Relaxed structures: I4/mmm MoSi2(001) on Cc Cu2GeS3(010)

11 cells of MoSi2(001) on 3 of Cu2GeS3(010), with [210] along [101]; the film is strained by +5.0% and −1.3% in the plane and −0.1% along its normal. The learned potential PET-MAD placed the film on the substrate, for up to three pairs of terminations. DFT then relaxed up to 6 Å on each side of the interface, with the rest of the substrate held and the rest of the film rigid, and the same atoms of each slab alone.

The interface (48 Cu, 24 Ge, 33 Mo, 72 S and 66 Si atoms), relaxed in r2SCAN+rVV10:
243
Lattice="-4.3048 6.0674 0 -14.8969 -6.0674 0 0 0 46.08" pbc="T T F"
S -16.951 -0.777 6.616
S -10.55 -0.777 6.616
S -4.15 -0.777 6.616
S -14.816 -3.732 6.709
S -12.72 2.336 6.709
S -6.32 2.336 6.709
Ge -16.68 -2.809 7.296
Ge -10.279 -2.809 7.296
Ge -8.184 3.259 7.296
Cu -14.47 -5.828 7.403
Cu -12.375 0.239 7.403
Cu -5.974 0.239 7.403
Cu -16.032 -0.06 8.607
Cu -9.631 -0.06 8.607
Cu -3.231 -0.06 8.607
S -11.644 -3.826 8.664
Cu -13.814 -3.082 8.687
S -9.548 2.242 8.664
S -3.148 2.242 8.664
Cu -11.718 2.985 8.687
Cu -5.318 2.985 8.687
S -13.837 -0.78 8.757
S -7.436 -0.78 8.757
S -5.34 5.287 8.757
Ge -12.72 -0.128 10.536
Ge -6.319 -0.128 10.536
Ge -4.224 5.94 10.536
S -14.886 -3.848 10.582
Cu -17.044 -3.025 10.567
Cu -10.644 -3.025 10.567
S -17 -0.742 10.566
S -10.6 -0.742 10.566
S -4.199 -0.742 10.566
S -12.791 2.219 10.582
S -6.39 2.219 10.582
Cu -8.548 3.042 10.567
S -13.849 -0.809 12.433
S -7.449 -0.81 12.433
S -5.353 5.258 12.433
S -11.646 -3.791 12.455
Ge -13.758 -3.15 12.488
Cu -16.001 -0.001 12.462
Cu -9.601 -0.001 12.462
Cu -3.2 -0.001 12.462
S -9.55 2.277 12.455
S -3.15 2.277 12.455
Ge -11.662 2.917 12.488
Ge -5.261 2.917 12.488
S -14.874 -3.805 14.274
Cu -17.016 -3.036 14.328
Cu -10.616 -3.036 14.328
S -17.026 -0.771 14.336
S -10.626 -0.771 14.336
S -4.225 -0.771 14.336
Cu -19.169 -0.002 14.282
Cu -12.768 -0.002 14.282
Cu -6.368 -0.002 14.282
S -12.778 2.263 14.274
S -6.377 2.263 14.274
Cu -8.52 3.032 14.328
Cu -13.849 -3.034 16.148
Cu -7.448 -3.034 16.148
Ge -15.91 -0.117 16.122
Ge -9.51 -0.117 16.122
Ge -3.109 -0.117 16.122
Cu -5.352 3.033 16.148
S -11.697 -3.843 16.177
S -13.798 -0.757 16.155
S -7.398 -0.757 16.155
S -9.601 2.224 16.177
S -3.2 2.224 16.177
S -5.302 5.311 16.155
S -14.846 -3.791 18.04
S -17.049 -0.809 18.018
S -10.649 -0.81 18.018
S -4.248 -0.81 18.018
Cu -12.801 -0.001 18.047
Cu -6.4 -0.001 18.047
Cu 0 -0.001 18.047
S -12.751 2.277 18.04
S -6.35 2.277 18.04
Ge -16.958 -3.15 18.073
Ge -10.557 -3.15 18.073
Ge -8.462 2.917 18.073
S -11.673 -3.805 19.859
Cu -13.816 -3.036 19.913
S -13.826 -0.771 19.921
S -7.425 -0.771 19.921
Cu -15.968 -0.002 19.867
Cu -9.568 -0.002 19.867
Cu -3.167 -0.002 19.867
S -9.578 2.263 19.859
S -3.177 2.263 19.859
Cu -11.72 3.032 19.913
Cu -5.32 3.032 19.913
S -5.329 5.297 19.921
Cu -10.648 -3.034 21.733
S -16.999 -0.757 21.74
S -10.598 -0.757 21.74
S -4.197 -0.757 21.74
Ge -19.11 -0.117 21.707
Ge -12.71 -0.117 21.707
Ge -6.309 -0.117 21.707
Cu -8.553 3.033 21.733
Cu -2.152 3.033 21.733
S -14.897 -3.843 21.762
S -12.801 2.224 21.762
S -6.401 2.224 21.762
S -13.963 -0.853 23.503
Cu -9.527 0.101 23.526
S -11.642 -3.752 23.625
S -7.473 -0.811 23.619
Cu -3.152 0.023 23.588
Cu -16.034 0.069 23.594
S -9.534 2.343 23.627
S -3.127 2.288 23.617
S -5.35 5.232 23.636
Ge -13.775 -3.206 23.717
Ge -11.675 2.919 23.7
Ge -5.271 2.876 23.732
Cu -12.835 0.077 25.171
S -10.727 -0.635 25.27
Cu -16.814 -3.026 25.368
S -4.37 -0.576 25.413
Cu -8.443 3.257 25.392
Cu -10.655 -2.863 25.455
S -16.895 -0.782 25.493
Cu -19.078 -0.151 25.5
S -12.87 2.3 25.482
S -14.773 -3.949 25.566
Cu -6.593 -0.016 25.605
S -6.449 2.257 25.555
S -13.499 -1.198 27.016
S -8.165 -0.686 27.222
Ge -15.577 -0.244 27.196
Ge -3.298 0.089 27.223
Ge -10.214 0.43 27.178
S -3.083 2.426 27.213
S -9.812 2.771 27.16
S -5.559 5.099 27.154
S -11.259 -3.978 27.329
Cu -5.43 2.557 27.659
Cu -12.212 2.842 27.732
Cu -13.664 -3.504 27.765
Si -14.496 -4.998 29.331
Si -9.974 -3.723 29.261
Si -12.915 -1.768 29.263
Si -11.361 0.576 29.334
Si -6.88 1.723 29.313
Si -9.778 3.306 29.334
Si -8.373 -1.038 29.383
Si -2.479 2.75 29.358
Si -5.383 4.603 29.358
Si -15.86 -0.524 29.49
Si -4.026 0.009 29.463
Mo -15.085 -2.711 30.539
Mo -12.05 2.817 30.495
Mo -12.177 -4.341 30.643
Mo -10.676 -1.583 30.58
Mo -18.073 -1.055 30.596
Mo -6.189 -0.528 30.65
Mo -9.104 1.159 30.627
Mo -4.707 2.282 30.571
Mo -13.589 0.154 30.66
Mo -1.801 0.634 30.683
Mo -7.598 3.937 30.664
Si -14.418 -4.886 31.848
Si -12.906 -2.129 31.842
Si -9.996 -3.753 31.867
Si -8.441 -1.061 31.894
Si -15.808 -0.44 31.909
Si -3.997 0.075 31.925
Si -11.342 0.648 31.875
Si -6.887 1.711 31.854
Si -2.459 2.829 31.886
Si -9.828 3.358 31.885
Si -5.391 4.474 31.904
Si -12.203 -4.334 33.179
Si -15.119 -2.683 33.169
Si -10.68 -1.578 33.189
Si -18.044 -1.026 33.186
Si -6.213 -0.485 33.194
Si -13.582 0.072 33.194
Si -1.749 0.628 33.202
Si -9.122 1.173 33.188
Si -4.679 2.282 33.19
Si -12.054 2.823 33.193
Si -7.603 3.926 33.201
Mo -14.428 -4.891 34.478
Mo -9.973 -3.788 34.478
Mo -12.893 -2.133 34.478
Mo -8.439 -1.03 34.478
Mo -15.813 -0.479 34.478
Mo -3.985 0.073 34.478
Mo -11.359 0.625 34.478
Mo -6.904 1.728 34.478
Mo -2.45 2.831 34.478
Mo -9.824 3.383 34.478
Mo -5.37 4.486 34.478
Si -12.2 -4.339 35.748
Si -15.12 -2.684 35.748
Si -10.665 -1.581 35.748
Si -18.039 -1.029 35.748
Si -6.211 -0.478 35.748
Si -13.585 0.074 35.748
Si -1.757 0.625 35.748
Si -9.131 1.177 35.748
Si -4.677 2.28 35.748
Si -12.051 2.832 35.748
Si -7.597 3.935 35.748
Si -14.424 -4.889 37.039
Si -9.97 -3.786 37.039
Si -12.89 -2.131 37.039
Si -8.435 -1.028 37.039
Si -15.809 -0.477 37.039
Si -3.981 0.075 37.039
Si -11.355 0.627 37.039
Si -6.901 1.73 37.039
Si -2.447 2.833 37.039
Si -9.821 3.385 37.039
Si -5.366 4.488 37.039
Mo -12.197 -4.338 38.296
Mo -15.117 -2.683 38.296
Mo -10.663 -1.58 38.296
Mo -18.037 -1.029 38.296
Mo -6.209 -0.477 38.296
Mo -13.582 0.075 38.296
Mo -1.754 0.626 38.296
Mo -9.128 1.178 38.296
Mo -4.674 2.281 38.296
Mo -12.048 2.832 38.296
Mo -7.594 3.936 38.296
Si -14.422 -4.888 39.516
Si -9.968 -3.785 39.516
Si -12.887 -2.131 39.516
Si -8.433 -1.027 39.516
Si -15.807 -0.476 39.516
Si -3.979 0.076 39.516
Si -11.353 0.627 39.516
Si -6.899 1.73 39.516
Si -2.445 2.834 39.516
Si -9.819 3.385 39.516
Si -5.364 4.488 39.516

The strained slab of I4/mmm MoSi2(001) alone (33 Mo and 66 Si atoms), relaxed in r2SCAN+rVV10:
99
Lattice="-4.3048 6.0674 0 -14.8969 -6.0674 0 0 0 24" pbc="T T F"
Si -14.445 -4.907 6.964
Si -9.991 -3.803 6.964
Si -12.91 -2.149 6.964
Si -8.456 -1.045 6.964
Si -15.83 -0.494 6.964
Si -4.002 0.058 6.964
Si -11.376 0.609 6.964
Si -6.922 1.713 6.964
Si -2.467 2.816 6.964
Si -9.841 3.367 6.964
Si -5.387 4.47 6.964
Mo -12.218 -4.355 8.143
Mo -15.137 -2.7 8.143
Mo -10.683 -1.597 8.143
Mo -18.057 -1.046 8.143
Mo -6.229 -0.494 8.143
Mo -13.603 0.058 8.143
Mo -1.775 0.609 8.143
Mo -9.149 1.161 8.143
Mo -4.694 2.264 8.143
Mo -12.068 2.816 8.143
Mo -7.614 3.919 8.143
Si -14.445 -4.907 9.424
Si -9.991 -3.803 9.424
Si -12.91 -2.148 9.424
Si -8.456 -1.045 9.424
Si -15.83 -0.494 9.424
Si -4.002 0.058 9.424
Si -11.376 0.609 9.424
Si -6.921 1.713 9.424
Si -2.467 2.816 9.424
Si -9.841 3.367 9.424
Si -5.387 4.471 9.424
Si -12.218 -4.355 10.714
Si -15.137 -2.7 10.714
Si -10.683 -1.597 10.714
Si -18.057 -1.045 10.714
Si -6.229 -0.494 10.714
Si -13.603 0.058 10.714
Si -1.775 0.609 10.714
Si -9.149 1.161 10.714
Si -4.695 2.264 10.714
Si -12.068 2.816 10.714
Si -7.614 3.919 10.714
Mo -14.445 -4.907 12.005
Mo -9.991 -3.803 12.005
Mo -12.91 -2.149 12.005
Mo -8.456 -1.046 12.005
Mo -15.83 -0.494 12.005
Mo -4.002 0.058 12.005
Mo -11.376 0.609 12.005
Mo -6.922 1.712 12.005
Mo -2.467 2.816 12.005
Mo -9.841 3.367 12.005
Mo -5.387 4.47 12.005
Si -12.217 -4.354 13.275
Si -15.137 -2.7 13.275
Si -10.683 -1.596 13.275
Si -18.056 -1.045 13.275
Si -6.229 -0.493 13.275
Si -13.602 0.058 13.275
Si -1.774 0.61 13.275
Si -9.148 1.162 13.275
Si -4.694 2.265 13.275
Si -12.068 2.816 13.275
Si -7.614 3.919 13.275
Si -14.441 -4.905 14.565
Si -9.987 -3.801 14.565
Si -12.907 -2.147 14.565
Si -8.453 -1.044 14.565
Si -15.827 -0.492 14.565
Si -3.999 0.06 14.565
Si -11.372 0.611 14.565
Si -6.918 1.714 14.565
Si -2.464 2.818 14.565
Si -9.838 3.369 14.565
Si -5.384 4.472 14.565
Mo -12.215 -4.354 15.823
Mo -15.134 -2.699 15.823
Mo -10.68 -1.596 15.823
Mo -18.054 -1.044 15.823
Mo -6.226 -0.492 15.823
Mo -13.6 0.059 15.823
Mo -1.772 0.611 15.823
Mo -9.146 1.162 15.823
Mo -4.691 2.265 15.823
Mo -12.065 2.817 15.823
Mo -7.611 3.92 15.823
Si -14.439 -4.904 17.043
Si -9.985 -3.801 17.043
Si -12.905 -2.146 17.043
Si -8.451 -1.043 17.043
Si -15.824 -0.491 17.043
Si -3.996 0.06 17.043
Si -11.37 0.612 17.043
Si -6.916 1.715 17.043
Si -2.462 2.818 17.043
Si -9.836 3.37 17.043
Si -5.382 4.473 17.043
